Relaxed crystal structures

P (R-3m), relaxed in vdW-DF3-opt2:
{"group": "R-3m", "cell": {"a": 3.477, "c": 9.181}, "sites": [["P", "6c", 0, 0, 0.2297]]}

CsRhP (P4/nmm), relaxed in vdW-DF3-opt2:
{"group": "P4/nmm", "origin": 2, "cell": {"a": 3.956, "c": 11.649}, "sites": [["Cs", "2c", 0.25, 0.25, 0.2873], ["Rh", "2a", 0.75, 0.25, 0], ["P", "2c", 0.25, 0.25, 0.8911]]}

NaSn2P2 (R-3m), relaxed in vdW-DF3-opt2:
{"group": "R-3m", "cell": {"a": 3.914, "c": 27.112}, "sites": [["Na", "3a", 0, 0, 0], ["Sn", "6c", 0, 0, 0.2128], ["P", "6c", 0, 0, 0.4058]]}

Ca3Cu2Pb2P4 (P-3m1), relaxed in vdW-DF3-opt2:
{"group": "P-3m1", "cell": {"a": 4.035, "c": 17.299}, "sites": [["Ca", "1a", 0, 0, 0], ["Ca", "2c", 0, 0, 0.2242], ["Cu", "2d", "1/3", "2/3", 0.1131], ["Pb", "2d", "1/3", "2/3", 0.5905], ["P", "2d", "1/3", "2/3", 0.3232], ["P", "2d", "1/3", "2/3", 0.8883]]}

Ca3Cu2Pb2P4 (R-3m), relaxed in vdW-DF3-opt2:
{"group": "R-3m", "cell": {"a": 4.048, "c": 51.308}, "sites": [["Ca", "3a", 0, 0, 0], ["Ca", "6c", 0, 0, 0.0753], ["Cu", "6c", 0, 0, 0.3713], ["Pb", "6c", 0, 0, 0.8041], ["P", "6c", 0, 0, 0.442], ["P", "6c", 0, 0, 0.7043]]}

LiSn2P2 (R-3m), relaxed in vdW-DF3-opt2:
{"group": "R-3m", "cell": {"a": 3.88, "c": 25.016}, "sites": [["Li", "3a", 0, 0, 0], ["Sn", "6c", 0, 0, 0.2167], ["P", "6c", 0, 0, 0.3964]]}

CsIrP (P4/nmm), relaxed in vdW-DF3-opt2:
{"group": "P4/nmm", "origin": 2, "cell": {"a": 3.973, "c": 11.634}, "sites": [["Cs", "2c", 0.25, 0.25, 0.2871], ["Ir", "2a", 0.75, 0.25, 0], ["P", "2c", 0.25, 0.25, 0.8896]]}

CaSn2P2 (R-3m), relaxed in vdW-DF3-opt2:
{"group": "R-3m", "cell": {"a": 4.049, "c": 25.866}, "sites": [["Ca", "3a", 0, 0, 0], ["Sn", "6c", 0, 0, 0.2132], ["P", "6c", 0, 0, 0.401]]}
